Relaxed crystal structures

DyNiSb2 (P4/nmm), relaxed in r2SCAN:
{"group": "P4/nmm", "origin": 2, "cell": {"a": 4.331, "c": 9.4}, "sites": [["Dy", "2c", 0.25, 0.25, 0.2384], ["Ni", "2a", 0.75, 0.25, 0], ["Sb", "2b", 0.75, 0.25, 0.5], ["Sb", "2c", 0.25, 0.25, 0.8615]]}

Mn2Ni3Sb2 (P-4m2), relaxed in r2SCAN:
{"group": "P-4m2", "cell": {"a": 4.199, "c": 6.021}, "sites": [["Ni", "1a", 0, 0, 0], ["Ni", "1b", 0.5, 0.5, 0], ["Ni", "1c", 0.5, 0.5, 0.5], ["Mn", "2g", 0, 0.5, 0.2574], ["Sb", "2g", 0, 0.5, 0.7426]]}

Mn4Ni5Sb4 (P-43m), relaxed in r2SCAN:
{"group": "P-43m", "cell": {"a": 5.935}, "sites": [["Ni", "1a", 0, 0, 0], ["Ni", "1b", 0.5, 0.5, 0.5], ["Ni", "3d", 0.5, 0, 0], ["Mn", "4e", 0.2527, 0.2527, 0.2527], ["Sb", "4e", 0.7459, 0.7459, 0.7459]]}

CoNiSb (Cmcm), relaxed in r2SCAN:
{"group": "Cmcm", "cell": {"a": 4.211, "b": 7.646, "c": 5.257}, "sites": [["Co", "4a", 0, 0, 0], ["Ni", "4c", 0, 0.3165, 0.25], ["Sb", "4c", 0, 0.6467, 0.25]]}

Mn4Ni5Sb4 (R3m), relaxed in r2SCAN:
{"group": "R3m", "cell": {"a": 4.196, "c": 41.096}, "sites": [["Mn", "3a", 0, 0, 0], ["Mn", "3a", 0, 0, 0.2519], ["Mn", "3a", 0, 0, 0.4978], ["Mn", "3a", 0, 0, 0.7493], ["Ni", "3a", 0, 0, 0.0618], ["Ni", "3a", 0, 0, 0.3127], ["Ni", "3a", 0, 0, 0.5625], ["Ni", "3a", 0, 0, 0.8125], ["Ni", "3a", 0, 0, 0.1883], ["Sb", "3a", 0, 0, 0.1235], ["Sb", "3a", 0, 0, 0.3748], ["Sb", "3a", 0, 0, 0.6254], ["Sb", "3a", 0, 0, 0.8763]]}

Mn4Ni5Sb4 (P-4m2), relaxed in r2SCAN:
{"group": "P-4m2", "cell": {"a": 4.188, "c": 11.903}, "sites": [["Ni", "1a", 0, 0, 0], ["Ni", "1b", 0.5, 0.5, 0], ["Ni", "2f", 0.5, 0.5, 0.2521], ["Ni", "1d", 0, 0, 0.5], ["Mn", "2g", 0, 0.5, 0.1309], ["Mn", "2g", 0, 0.5, 0.6227], ["Sb", "2g", 0, 0.5, 0.3763], ["Sb", "2g", 0, 0.5, 0.8698]]}
